Relaxed structures from a DFT study of these cases:
- a Ga dangling bond (backed by three N) with Si in place of the Ga near the interface of SiO2 on the polar faces of GaN
- a Ga dangling bond (backed by three N) near the interface of SiO2 on the polar faces of GaN

They can include metastable forms and reference structures, such as a clean host or a free molecule. Learned potentials proposed many of the starting structures, and made any amorphous part.

A periodic cell (Ga78H5N75O73Si34), relaxed in r2SCAN:
265
Lattice="11.4786 0 0 -0.4415 11.4701 0 0.483 -0.349 25.1699" pbc="T T T"
N 2.309 8.873 0.43
N 8.465 7.226 0.509
N 4.601 11.141 0.599
N 9.388 4.206 0.699
N 6.257 4.906 0.74
N 3.23 5.758 0.715
N 0.123 6.504 0.716
N 5.418 8.038 0.684
N 1.897 0.486 0.843
N 1.018 3.492 0.847
N 10.717 9.589 0.823
N 7.729 10.38 0.841
N 10.322 1.211 0.903
N 7.206 1.949 0.893
N 4.121 2.747 0.963
Ga 4.08 9.374 1.212
Ga 3.727 0.907 1.347
Ga 8.022 5.456 1.266
Ga 1.887 7.088 1.259
Ga 10.26 7.76 1.253
Ga 7.206 8.573 1.324
Ga 1.038 10.114 1.315
Ga 6.766 0.138 1.384
Ga 8.986 2.454 1.436
Ga 2.772 4.02 1.432
Ga 11.129 4.763 1.36
Ga 5.007 6.228 1.367
Ga 0.571 1.726 1.497
Ga 5.891 3.211 1.521
Ga 9.462 10.913 1.493
N 1.909 7.071 3.242
N 10.261 7.8 3.243
N 4.104 9.341 3.216
N 6.766 0.144 3.345
N 3.691 0.912 3.328
N 11.157 4.746 3.318
N 8.071 5.518 3.257
N 5.002 6.279 3.308
N 7.202 8.56 3.278
N 1.033 10.094 3.278
N 0.595 1.699 3.417
N 8.965 2.459 3.388
N 5.885 3.214 3.435
N 2.779 4 3.366
N 9.429 10.869 3.417
Ga 3.229 5.798 3.937
Ga 0.132 6.547 3.898
Ga 8.518 7.283 3.937
Ga 5.426 8.073 3.92
Ga 2.361 8.839 3.926
Ga 10.754 9.564 3.947
Ga 1.925 0.399 3.963
Ga 10.301 1.192 4.027
Ga 7.206 1.923 4.013
Ga 4.1 2.701 3.992
Ga 1.01 3.496 3.992
Ga 9.386 4.261 3.964
Ga 6.329 5.02 3.982
Ga 7.649 10.338 3.974
Ga 4.557 11.101 3.957
N 1.914 0.401 5.92
N 4.103 2.71 5.94
N 1.014 3.481 5.924
N 9.387 4.26 5.918
N 6.323 5.022 5.932
N 3.249 5.789 5.882
N 0.145 6.545 5.871
N 8.521 7.294 5.902
N 5.444 8.07 5.895
N 2.369 8.847 5.889
N 10.763 9.579 5.903
N 7.656 10.342 5.931
N 4.566 11.109 5.923
N 10.305 1.183 5.975
N 7.197 1.935 5.951
Ga 3.674 0.914 6.549
Ga 2.778 4.015 6.522
Ga 11.164 4.756 6.522
Ga 1.926 7.057 6.501
Ga 10.288 7.81 6.534
Ga 6.776 0.147 6.572
Ga 0.613 1.691 6.567
Ga 8.961 2.468 6.553
Ga 5.879 3.234 6.559
Ga 8.074 5.525 6.598
Ga 5.002 6.292 6.572
Ga 7.206 8.566 6.574
Ga 4.131 9.33 6.571
Ga 1.036 10.097 6.571
Ga 9.433 10.842 6.557
N 1.954 7.056 8.434
N 6.79 0.153 8.528
N 3.673 0.926 8.504
N 0.637 1.69 8.535
N 8.952 2.461 8.488
N 5.869 3.241 8.511
N 2.76 4.03 8.451
N 11.164 4.741 8.466
N 5.009 6.287 8.542
N 10.283 7.815 8.487
N 7.218 8.571 8.542
N 4.151 9.332 8.545
N 1.044 10.101 8.55
N 9.458 10.837 8.512
N 8.063 5.517 8.568
Ga 0.181 6.545 9
Ga 10.301 1.19 9.053
Ga 7.188 1.959 9.146
Ga 4.068 2.754 9.063
Ga 1.031 3.508 9.134
Ga 9.408 4.229 9.145
Ga 2.365 8.804 9.146
Ga 4.57 11.149 9.125
Ga 1.946 0.401 9.206
Ga 6.289 5 9.241
Ga 3.235 5.77 9.172
Ga 8.535 7.299 9.202
Ga 5.479 8.043 9.214
Ga 10.769 9.559 9.209
Ga 7.696 10.356 9.183
N 0.252 6.548 10.868
N 10.317 1.216 10.956
N 3.938 2.849 10.963
N 7.142 1.976 11.096
N 9.422 4.203 11.091
N 3.217 5.648 11.116
N 2.409 8.791 11.097
N 7.761 10.386 11.127
N 4.545 11.189 11.095
N 1.078 3.53 11.171
N 8.534 7.282 11.18
N 5.49 8.053 11.236
N 10.813 9.495 11.221
N 1.97 0.412 11.287
N 6.246 4.973 11.254
Ga 4.156 9.374 11.495
Ga 0.567 1.68 11.56
Ga 11.171 4.871 11.615
Ga 6.814 0.174 11.725
Ga 8.953 2.419 11.713
Ga 5.731 3.149 11.736
Ga 10.373 7.618 11.67
Ga 9.561 10.904 11.729
Ga 3.77 1.089 11.765
Ga 8.056 5.459 11.764
Ga 1.924 6.986 11.792
Si 2.794 4.002 11.89
Ga 7.286 8.627 11.901
Ga 1.101 10.028 11.911
Ga 4.924 6.256 11.976
O 10.662 6.041 13.069
O 4.92 2.004 13.174
O 10.782 0.073 13.305
H 1.731 6.921 13.299
O 8.865 1.894 13.443
O 6.111 11.184 13.424
O 8.199 5.301 13.551
O 7.428 8.909 13.701
O 1.416 9.702 13.652
O 4.801 6.417 13.79
Si 9.622 5.558 14.241
Si 9.724 0.827 14.307
Si 6.991 10.294 14.439
Si 4.948 2.397 14.783
O 6.048 3.609 14.851
O 10.13 4.202 14.932
Si 2.327 9.473 14.946
O 8.315 11.137 14.914
O 3.133 8.07 14.951
O 3.452 10.656 14.952
Si 3.907 6.658 15.118
O 3.488 2.885 15.262
O 2.798 5.457 15.262
O 9.631 6.79 15.291
O 10.544 1.629 15.456
O 5.409 1.163 15.712
O 0.962 3.453 15.654
O 5.971 10.135 15.704
Si 10.873 3.151 15.91
Si 2.473 3.992 15.872
O 7.359 5.805 16.019
Si 4.659 11.053 15.967
Si 6.766 4.278 16.149
O 1.465 9.555 16.296
Si 8.504 6.91 16.433
O 4.757 6.737 16.537
O 8.148 8.484 16.64
O 7.889 3.253 16.684
O 10.437 9.875 16.859
O 5.611 4.397 17.286
O 10.334 3.311 17.451
O 2.626 4.09 17.461
Si 0.433 9.594 17.507
Si 8.956 9.626 17.48
O 4.16 10.806 17.483
O 8.015 10.924 17.686
Si 5.249 5.884 17.849
O 9.096 6.445 17.865
Si 8.805 3.161 18.03
O 0.472 8.172 18.307
O 0.86 10.8 18.523
O 6.581 6.381 18.682
O 8.549 1.779 18.812
Si 2.708 4.833 18.875
O 4.043 5.762 18.913
Si 4.818 -0.182 19.013
Si 7.95 0.289 18.993
O 9.314 9.165 19.001
O 6.359 0.278 19.146
O 8.344 4.324 19.074
O 1.424 5.787 19.131
Si 8.118 5.932 19.056
O 3.927 1.151 19.267
Si 0.964 7.277 19.568
O 2.813 3.628 19.928
O 3.973 10.043 19.996
Si 1.141 -0.168 20.065
O 2.256 7.999 20.218
O 1.606 1.361 20.33
Si 3.074 2.084 20.289
Si 9.377 10.077 20.347
O 8.087 11.046 20.338
O 8.585 6.579 20.454
O 10.634 11.085 20.467
O 11.217 7.102 20.639
Si 2.829 9.342 20.92
O 1.607 10.394 21.041
Si 9.755 7.338 21.284
O 9.452 8.922 21.462
O 3.945 2.203 21.647
O 5.339 0.05 22.323
O 3.233 8.914 22.442
Si 4.829 1.496 22.785
O 9.659 6.749 22.818
O 5.73 8.978 23.402
O 6.054 2.253 23.544
O 4.924 4.482 23.503
O 11.073 4.599 23.538
O 1.112 7.669 23.514
O 9.784 2.239 23.617
O 8.371 4.425 23.629
O 2.333 5.064 23.558
O 1.127 1.203 23.726
O 6.979 6.577 23.651
O 7.796 -0.234 23.794
O 4.285 6.925 23.799
O 8.326 8.648 23.829
Si 2.293 8.713 23.769
Ga 5.606 10.721 23.768
O 9.921 10.663 23.817
O 3.703 1.067 23.943
Ga 0.764 5.915 23.922
Si 8.534 7.062 23.938
O 1.668 10.221 23.861
Si 9.8 3.779 24.043
Ga 6.611 4.016 23.956
Ga 10.863 0.904 24.098
Si 3.784 5.398 24.087
Si 5.743 7.577 24.082
Si 8.454 10.183 24.238
Si 2.323 0.299 24.252
H 7.664 1.567 25.036
H 1.509 3.09 24.992
H 11.144 9.358 24.976
H 4.681 2.419 25.117

A periodic cell (Ga78H5N75O73Si34, charge +1, net moment 1 μB), relaxed in r2SCAN:
265
Lattice="11.4786 0 0 -0.4415 11.4701 0 0.483 -0.349 25.1699" pbc="T T T"
N 2.305 8.863 0.438
N 8.461 7.217 0.512
N 4.595 11.131 0.607
N 9.383 4.197 0.709
N 3.224 5.749 0.726
N 0.119 6.496 0.723
N 5.413 8.026 0.692
N 1.892 0.477 0.848
N 6.251 4.896 0.751
N 10.713 9.579 0.83
N 7.723 10.368 0.847
N 10.316 1.202 0.912
N 7.199 1.94 0.903
N 1.012 3.483 0.856
N 4.113 2.738 0.973
Ga 4.074 9.364 1.214
Ga 3.721 0.897 1.349
Ga 8.016 5.448 1.267
Ga 1.881 7.079 1.264
Ga 10.254 7.751 1.252
Ga 7.201 8.562 1.324
Ga 1.033 10.104 1.315
Ga 6.76 0.127 1.384
Ga 8.98 2.446 1.438
Ga 2.765 4.011 1.439
Ga 11.124 4.755 1.362
Ga 5 6.218 1.372
Ga 0.566 1.716 1.499
Ga 5.884 3.202 1.527
Ga 9.456 10.903 1.494
N 4.094 9.331 3.225
N 3.681 0.903 3.337
N 11.149 4.737 3.327
N 8.062 5.509 3.265
N 4.99 6.27 3.32
N 1.9 7.061 3.255
N 10.253 7.79 3.25
N 7.192 8.55 3.284
N 1.024 10.084 3.285
N 6.755 0.134 3.352
N 0.586 1.69 3.426
N 8.955 2.451 3.397
N 5.872 3.204 3.446
N 2.769 3.991 3.378
N 9.42 10.858 3.423
Ga 3.219 5.787 3.942
Ga 0.122 6.537 3.9
Ga 8.509 7.275 3.936
Ga 5.417 8.064 3.919
Ga 2.351 8.83 3.928
Ga 10.745 9.554 3.946
Ga 1.915 0.389 3.963
Ga 10.291 1.182 4.023
Ga 7.195 1.912 4.01
Ga 4.088 2.69 3.996
Ga 1 3.487 3.993
Ga 9.377 4.254 3.963
Ga 6.319 5.011 3.981
Ga 7.639 10.328 3.97
Ga 4.547 11.092 3.958
N 1.902 0.39 5.929
N 1 3.471 5.934
N 9.377 4.255 5.924
N 6.309 5.012 5.94
N 3.234 5.776 5.898
N 0.132 6.533 5.885
N 8.509 7.287 5.909
N 5.43 8.06 5.903
N 2.355 8.838 5.901
N 10.753 9.568 5.909
N 7.641 10.333 5.934
N 4.551 11.1 5.933
N 10.292 1.173 5.979
N 7.18 1.925 5.956
N 4.085 2.699 5.957
Ga 8.946 2.461 6.539
Ga 2.759 4.002 6.526
Ga 11.153 4.744 6.524
Ga 1.91 7.049 6.5
Ga 10.274 7.802 6.534
Ga 9.42 10.829 6.547
Ga 6.762 0.136 6.568
Ga 3.658 0.901 6.554
Ga 0.6 1.679 6.56
Ga 5.865 3.224 6.552
Ga 8.061 5.519 6.591
Ga 4.989 6.283 6.566
Ga 7.193 8.557 6.569
Ga 4.117 9.32 6.57
Ga 1.021 10.089 6.575
N 1.938 7.048 8.443
N 6.772 0.144 8.534
N 3.653 0.913 8.525
N 0.62 1.676 8.536
N 8.931 2.46 8.476
N 5.846 3.232 8.518
N 2.732 4.012 8.479
N 11.155 4.723 8.486
N 10.27 7.805 8.497
N 7.202 8.563 8.545
N 9.443 10.822 8.508
N 8.045 5.512 8.568
N 4.99 6.276 8.551
N 4.133 9.322 8.556
N 1.027 10.096 8.566
Ga 10.28 1.183 9.023
Ga 4.056 2.735 9.042
Ga 0.163 6.534 9.003
Ga 7.174 1.952 9.13
Ga 0.995 3.469 9.137
Ga 9.387 4.224 9.132
Ga 3.216 5.767 9.142
Ga 2.346 8.799 9.146
Ga 4.556 11.136 9.128
Ga 1.917 0.399 9.232
Ga 6.277 4.991 9.232
Ga 8.519 7.293 9.199
Ga 5.465 8.036 9.207
Ga 10.753 9.551 9.208
Ga 7.682 10.347 9.172
N 10.27 1.218 10.908
N 0.236 6.539 10.873
N 3.907 2.837 10.973
N 7.12 1.974 11.084
N 9.406 4.207 11.079
N 3.19 5.623 11.12
N 2.393 8.768 11.104
N 7.749 10.379 11.126
N 4.536 11.172 11.116
N 8.516 7.279 11.181
N 5.472 8.039 11.235
N 1.951 0.404 11.305
N 1.055 3.482 11.263
N 6.228 4.959 11.252
N 10.798 9.498 11.254
Ga 4.136 9.353 11.499
Ga 11.138 4.869 11.625
Ga 6.809 0.172 11.71
Ga 8.93 2.427 11.677
Ga 5.734 3.142 11.744
Si 2.75 3.99 11.664
Ga 10.352 7.612 11.68
Ga 9.55 10.924 11.686
Ga 3.75 1.054 11.775
Ga 0.465 1.555 11.751
Ga 8.043 5.456 11.763
Ga 1.89 6.987 11.804
Ga 7.272 8.622 11.897
Ga 1.104 10.018 11.924
Ga 4.937 6.254 11.974
O 10.64 6.049 13.067
O 10.985 0.351 13.197
O 4.881 2.043 13.169
H 1.724 6.873 13.31
O 6.64 -0.137 13.449
O 8.93 1.978 13.43
O 8.183 5.305 13.548
O 7.356 8.938 13.689
O 1.441 9.741 13.668
O 4.793 6.339 13.779
Si 9.599 5.579 14.247
Si 9.823 0.927 14.262
Si 7.058 10.367 14.408
O 8.508 11.101 14.72
Si 4.933 2.44 14.784
O 6.047 3.636 14.842
O 3.183 8.084 14.868
Si 2.38 9.488 14.941
O 3.531 10.648 14.931
O 10.12 4.237 14.951
Si 3.912 6.661 15.104
O 3.455 2.954 15.186
O 2.765 5.495 15.247
O 9.616 6.829 15.271
O 10.564 1.675 15.482
O 5.365 1.22 15.732
O 0.954 3.505 15.666
O 6.088 10.275 15.715
Si 10.869 3.205 15.942
Si 2.464 4.036 15.883
O 7.36 5.835 16.008
Si 4.706 11.092 15.971
Si 6.772 4.307 16.143
O 1.543 9.541 16.305
Si 8.505 6.941 16.433
O 4.751 6.752 16.52
O 8.173 8.519 16.641
O 7.896 3.282 16.678
O 10.5 9.851 16.836
O 5.614 4.424 17.275
O 10.33 3.357 17.474
O 2.661 4.112 17.459
Si 0.489 9.575 17.506
Si 9.021 9.64 17.475
O 4.19 10.799 17.47
O 8.118 10.971 17.657
Si 5.255 5.912 17.844
O 9.102 6.46 17.855
Si 8.794 3.194 18.04
O 0.515 8.15 18.295
O 0.901 10.782 18.522
O 6.587 6.423 18.661
O 8.545 1.808 18.811
Si 2.737 4.842 18.888
O 4.055 5.792 18.91
Si 4.859 -0.203 19.01
Si 7.998 0.298 18.972
O 9.369 9.181 18.995
O 6.407 0.235 19.107
O 8.322 4.354 19.075
Si 8.119 5.965 19.052
O 1.442 5.774 19.155
O 3.985 1.137 19.276
Si 0.982 7.27 19.578
O 2.874 3.623 19.914
O 4.01 10.019 19.987
Si 1.184 -0.165 20.059
O 2.268 8 20.231
O 1.644 1.368 20.299
Si 3.118 2.077 20.283
Si 9.42 10.089 20.347
O 8.133 11.061 20.319
O 8.586 6.612 20.446
O 10.68 11.09 20.471
O 11.224 7.106 20.635
Si 2.86 9.339 20.925
O 1.658 10.414 21.043
Si 9.764 7.349 21.285
O 9.474 8.936 21.464
O 3.962 2.201 21.655
O 5.342 0.042 22.328
O 3.247 8.91 22.452
Si 4.835 1.487 22.796
O 9.658 6.747 22.813
O 5.73 8.967 23.413
O 4.92 4.468 23.516
O 11.068 4.593 23.549
O 1.118 7.658 23.515
O 6.057 2.241 23.563
O 9.777 2.232 23.628
O 8.369 4.425 23.642
O 2.329 5.048 23.568
O 1.123 1.195 23.734
O 6.975 6.566 23.656
O 7.793 -0.242 23.805
O 4.28 6.913 23.807
O 8.326 8.638 23.831
Si 2.297 8.704 23.77
Ga 5.605 10.71 23.771
O 9.919 10.654 23.828
O 3.703 1.057 23.949
Ga 0.764 5.907 23.926
Si 8.532 7.05 23.936
O 1.668 10.21 23.867
Ga 6.609 4.007 23.963
Ga 10.859 0.897 24.101
Si 9.796 3.773 24.051
Si 3.779 5.386 24.095
Si 5.739 7.564 24.088
Si 8.45 10.172 24.242
Si 2.321 0.29 24.255
H 7.655 1.56 25.046
H 1.506 3.082 25.001
H 11.139 9.35 24.982
H 4.672 2.413 25.127

A periodic cell (Ga78H5N75O73Si34, charge +2), relaxed in HSE06:
265
Lattice="11.4786 0 0 -0.4415 11.4701 0 0.483 -0.349 25.1699" pbc="T T T"
N 8.466 7.221 0.517
N 2.314 8.863 0.455
N 4.6 11.133 0.625
N 9.39 4.201 0.726
N 3.23 5.749 0.742
N 0.127 6.497 0.742
N 5.418 8.027 0.709
N 6.254 4.897 0.767
N 10.719 9.58 0.841
N 1.9 0.476 0.868
N 10.32 1.205 0.928
N 7.203 1.942 0.92
N 1.019 3.485 0.877
N 7.727 10.366 0.866
N 4.118 2.739 0.992
Ga 4.081 9.367 1.218
Ga 8.019 5.452 1.263
Ga 1.889 7.082 1.269
Ga 10.26 7.753 1.253
Ga 7.207 8.561 1.325
Ga 1.039 10.103 1.315
Ga 6.765 0.128 1.388
Ga 3.728 0.899 1.357
Ga 8.984 2.448 1.441
Ga 11.131 4.757 1.371
Ga 5.005 6.22 1.379
Ga 0.571 1.717 1.505
Ga 5.888 3.203 1.536
Ga 2.772 4.013 1.45
Ga 9.462 10.904 1.496
N 4.099 9.334 3.235
N 11.155 4.739 3.343
N 8.066 5.513 3.269
N 4.993 6.272 3.333
N 1.907 7.063 3.269
N 10.257 7.793 3.257
N 7.197 8.55 3.291
N 1.029 10.084 3.292
N 6.76 0.136 3.361
N 3.687 0.906 3.354
N 0.591 1.693 3.44
N 8.958 2.454 3.405
N 2.774 3.993 3.398
N 9.425 10.859 3.43
N 5.876 3.206 3.461
Ga 3.224 5.791 3.945
Ga 0.126 6.543 3.893
Ga 8.514 7.278 3.933
Ga 5.423 8.069 3.916
Ga 2.357 8.834 3.926
Ga 10.75 9.556 3.942
Ga 1.92 0.387 3.957
Ga 10.292 1.183 4.015
Ga 7.2 1.912 4.008
Ga 4.093 2.692 4
Ga 1.004 3.489 3.997
Ga 9.378 4.256 3.957
Ga 6.326 5.015 3.975
Ga 7.644 10.328 3.965
Ga 4.554 11.092 3.956
N 1.908 0.388 5.93
N 9.377 4.257 5.925
N 6.316 5.016 5.941
N 3.237 5.778 5.92
N 0.134 6.541 5.887
N 8.514 7.29 5.912
N 5.435 8.065 5.907
N 2.36 8.842 5.906
N 10.757 9.572 5.912
N 7.645 10.335 5.936
N 4.557 11.1 5.939
N 10.293 1.174 5.979
N 7.187 1.927 5.959
N 4.09 2.703 5.98
N 1.006 3.475 5.958
Ga 3.662 0.893 6.542
Ga 0.599 1.666 6.534
Ga 8.952 2.463 6.531
Ga 5.88 3.229 6.538
Ga 2.768 4.006 6.516
Ga 11.145 4.759 6.5
Ga 1.907 7.06 6.487
Ga 10.275 7.809 6.529
Ga 9.422 10.83 6.538
Ga 6.768 0.138 6.561
Ga 8.066 5.525 6.585
Ga 5.003 6.29 6.551
Ga 7.198 8.561 6.562
Ga 4.122 9.322 6.566
Ga 1.023 10.089 6.569
N 1.932 7.062 8.439
N 6.777 0.148 8.532
N 3.656 0.905 8.523
N 0.62 1.664 8.526
N 8.94 2.464 8.474
N 5.861 3.238 8.513
N 2.739 4.014 8.54
N 11.145 4.74 8.475
N 5.004 6.283 8.546
N 10.272 7.811 8.497
N 7.207 8.567 8.542
N 9.446 10.824 8.505
N 8.046 5.518 8.568
N 4.136 9.322 8.56
N 1.029 10.103 8.566
Ga 10.277 1.178 9.015
Ga 4.095 2.705 8.991
Ga 0.954 3.46 9.013
Ga 0.16 6.546 9.001
Ga 7.186 1.951 9.12
Ga 9.381 4.228 9.126
Ga 3.232 5.82 9.082
Ga 2.347 8.813 9.142
Ga 4.567 11.132 9.121
Ga 1.922 0.396 9.232
Ga 6.286 4.996 9.228
Ga 8.521 7.3 9.193
Ga 5.476 8.044 9.201
Ga 10.755 9.557 9.203
Ga 7.686 10.35 9.161
N 10.285 1.224 10.9
N 0.236 6.543 10.873
N 3.912 2.83 10.962
N 7.125 1.98 11.075
N 9.421 4.21 11.071
N 3.191 5.619 11.11
N 2.396 8.767 11.101
N 7.754 10.386 11.117
N 4.539 11.173 11.111
Si 2.711 3.996 11.203
N 6.231 4.96 11.25
N 8.516 7.286 11.176
N 5.471 8.037 11.228
N 1.963 0.408 11.306
N 1.077 3.491 11.331
N 10.8 9.503 11.25
Ga 4.139 9.354 11.486
Ga 11.133 4.889 11.637
Ga 6.817 0.176 11.699
Ga 8.941 2.429 11.664
Ga 10.346 7.621 11.678
Ga 9.55 10.927 11.676
Ga 3.756 1.039 11.787
Ga 0.466 1.522 11.774
Ga 5.76 3.15 11.755
Ga 8.058 5.463 11.757
Ga 1.877 7.003 11.803
Ga 7.274 8.633 11.89
Ga 1.105 10.015 11.928
Ga 4.97 6.263 11.986
O 4.852 2.079 13.147
O 10.629 6.066 13.065
O 10.997 0.369 13.184
H 1.747 6.828 13.309
O 6.638 -0.1 13.437
O 8.948 1.986 13.41
O 8.188 5.304 13.536
O 7.316 8.965 13.672
O 1.444 9.729 13.663
O 4.747 6.314 13.771
Si 9.826 0.936 14.252
Si 9.593 5.584 14.253
Si 7.044 10.396 14.395
O 8.51 11.106 14.676
Si 4.906 2.454 14.778
O 6.034 3.63 14.844
O 10.126 4.242 14.941
O 3.167 8.072 14.862
Si 2.367 9.475 14.95
O 3.521 10.628 14.937
O 3.423 2.985 15.131
Si 3.886 6.651 15.109
O 2.729 5.496 15.239
O 9.598 6.826 15.276
O 10.559 1.68 15.471
O 5.307 1.225 15.714
O 0.939 3.501 15.674
O 6.083 10.314 15.702
Si 10.854 3.207 15.946
Si 2.44 4.042 15.888
O 7.35 5.824 15.999
Si 4.686 11.096 15.975
Si 6.76 4.3 16.149
O 1.524 9.526 16.302
Si 8.489 6.929 16.442
O 4.732 6.73 16.515
O 7.882 3.277 16.679
O 8.161 8.504 16.655
O 10.489 9.823 16.835
O 5.601 4.416 17.271
O 10.309 3.35 17.47
O 2.662 4.11 17.454
Si 0.475 9.554 17.51
Si 9.015 9.623 17.485
O 4.19 10.804 17.474
O 8.119 10.955 17.661
Si 5.242 5.9 17.844
O 9.084 6.434 17.855
Si 8.777 3.182 18.043
O 0.516 8.13 18.293
O 0.881 10.765 18.519
O 6.576 6.408 18.654
O 8.531 1.794 18.802
Si 2.731 4.827 18.893
O 4.046 5.78 18.909
Si 4.861 -0.22 19.02
Si 7.997 0.282 18.974
O 9.372 9.174 19.001
O 6.41 0.206 19.114
O 8.304 4.337 19.079
Si 8.103 5.947 19.055
O 1.436 5.756 19.161
O 3.997 1.122 19.295
Si 0.975 7.252 19.58
O 2.874 3.602 19.904
O 4.006 9.998 19.985
Si 1.181 -0.181 20.056
O 2.258 7.981 20.233
O 1.648 1.348 20.292
Si 3.118 2.061 20.288
O 8.141 11.057 20.319
O 8.576 6.599 20.442
Si 9.421 10.081 20.351
O 10.682 11.075 20.481
O 11.211 7.094 20.631
Si 2.854 9.319 20.921
O 1.657 10.396 21.031
Si 9.752 7.339 21.279
O 9.463 8.924 21.461
O 3.947 2.196 21.667
O 5.347 0.058 22.347
O 3.24 8.896 22.448
Si 4.828 1.497 22.808
O 9.641 6.748 22.809
O 5.72 8.973 23.442
O 4.936 4.501 23.522
O 1.129 7.658 23.546
O 6.04 2.259 23.579
O 11.068 4.608 23.571
O 2.339 5.046 23.594
O 9.788 2.242 23.651
O 8.374 4.433 23.674
O 6.972 6.573 23.672
O 7.795 -0.238 23.841
O 1.129 1.188 23.767
O 4.273 6.928 23.837
O 8.319 8.641 23.848
Si 2.311 8.699 23.778
Ga 5.61 10.718 23.778
Ga 0.778 5.906 23.938
Si 8.529 7.054 23.939
O 1.696 10.209 23.887
O 9.917 10.655 23.86
O 3.708 1.061 23.97
Ga 6.612 4.014 23.968
Ga 10.862 0.898 24.11
Si 9.802 3.781 24.066
Si 3.787 5.396 24.109
Si 5.739 7.569 24.105
Si 2.332 0.288 24.273
Si 8.45 10.172 24.262
H 1.515 3.083 25.024
H 11.144 9.353 24.995
H 7.657 1.561 25.065
H 4.678 2.408 25.146
